Relaxed structures: In0.1875Al0.125Ga0.6875As/Al0.0625Ga0.9375As0.8125P0.1875 on GaAs(001)

Each layer is strained to the substrate's lattice, and an alloy is one quasirandom cell.

A superlattice of the two layers (Al4As44Ga39In5P4), relaxed in r2SCAN:
96
Lattice="7.9917 0 0 0 7.9917 0 0 0 34.1588" pbc="T T T"
Ga 0.001 3.997 0.741
In 7.978 0 0.772
Ga 3.994 4 0.774
In 4.009 7.984 0.77
As 1.977 3.999 2.188
As 6.014 3.998 2.188
As 1.997 7.99 2.384
As 5.993 7.99 2.408
Ga 1.978 2.05 3.688
Ga 6.013 2.055 3.696
Ga 1.976 5.943 3.692
Ga 6.013 5.937 3.698
As 0.002 2.008 5.147
As 3.994 2.103 5.058
As 3.994 5.89 5.059
As -0.001 5.983 5.148
In 3.995 0 6.571
Ga 0.002 3.996 6.56
Ga 3.995 3.998 6.559
Al 0 7.99 6.58
As 1.998 3.987 7.966
As 5.994 3.995 7.966
As 6.087 0 8.102
As 1.901 7.989 8.105
Al 1.984 2.042 9.441
Ga 6.01 2.048 9.445
Ga 1.983 5.936 9.437
Ga 6.009 5.943 9.441
As 3.993 2.09 10.826
As 3.995 5.907 10.827
As 0.006 2.11 10.861
As 0.002 5.887 10.862
Ga 3.998 3.998 12.344
In 0.007 0.003 12.364
In 3.991 0.003 12.359
Ga 7.99 3.997 12.385
As 2.009 3.997 13.795
As 5.984 3.998 13.796
As 2.001 0.002 13.997
As 5.993 0.001 13.973
Ga 5.991 2.042 15.283
Ga 2.002 2.055 15.3
Ga 2.002 5.94 15.299
Ga 5.991 5.953 15.283
As 4.004 2.034 16.706
As 7.984 2.034 16.702
As 4.004 5.96 16.705
As 7.985 5.961 16.7
Al 0.002 0 18.069
Ga 3.995 0 18.074
Ga 7.945 3.998 18.149
Ga 4.045 3.997 18.152
As 2 3.999 19.503
P 5.994 3.998 19.508
As 1.997 7.99 19.494
As 5.996 7.99 19.475
Ga 2 2.007 20.903
Ga 5.993 2.037 20.851
Ga 2.004 5.986 20.911
Ga 5.989 5.955 20.859
As 4.013 2.012 22.286
As 7.976 2.011 22.281
As 4.013 5.98 22.307
As 7.976 5.98 22.284
Ga 4.005 0.011 23.683
Ga 7.982 0 23.665
Ga 4.043 3.985 23.731
Ga 7.945 3.995 23.713
As 1.988 0.009 25.079
As 6.003 0.008 25.08
As 1.99 3.987 25.083
P 6.003 3.986 25.085
Ga 5.998 5.951 26.423
Ga 1.949 2.003 26.507
Ga 6.038 2.039 26.459
Ga 1.993 5.988 26.472
As 4.01 2.002 27.846
As 4.012 5.989 27.849
P 7.972 2.004 27.851
As 7.973 5.991 27.857
Al 7.977 0.049 29.214
Ga 7.946 3.95 29.217
Ga 4.009 0.003 29.251
Ga 4.043 3.992 29.252
As 1.989 0.01 30.638
As 1.991 3.987 30.582
P 6.001 3.985 30.589
As 6.002 0.009 30.66
Ga 2.003 2.032 32.028
Ga 5.988 2.076 31.997
Ga 6.001 5.914 31.978
Ga 1.992 5.961 32.01
As 4.004 2.095 33.421
As 7.983 2.087 33.404
As 4.004 5.895 33.397
As 7.984 5.906 33.401
